Relaxed structures: SrHfO3/KTa0.5Nb0.5O3 on SrHfO3(001)

Each layer is strained to the substrate's lattice, and an alloy is one ordered cell. In a superlattice, the layers' middles were held while the interfaces relaxed.

Bulk SrHfO3, strained in its (001) plane, started from a⁻a⁻c⁻ tilts (SrHfO3), relaxed in r2SCAN:
{"group": "C2/c", "cell": {"a": 10.023, "b": 5.78, "c": 5.78, "beta": 124.94}, "sites": [["Hf", "4c", 0.25, 0.25, 0], ["O", "4e", 0, 0.3007, 0.75], ["O", "8f", 0.2266, 0.0424, 0.6843], ["Sr", "4e", 0, 0.2546, 0.25]]}
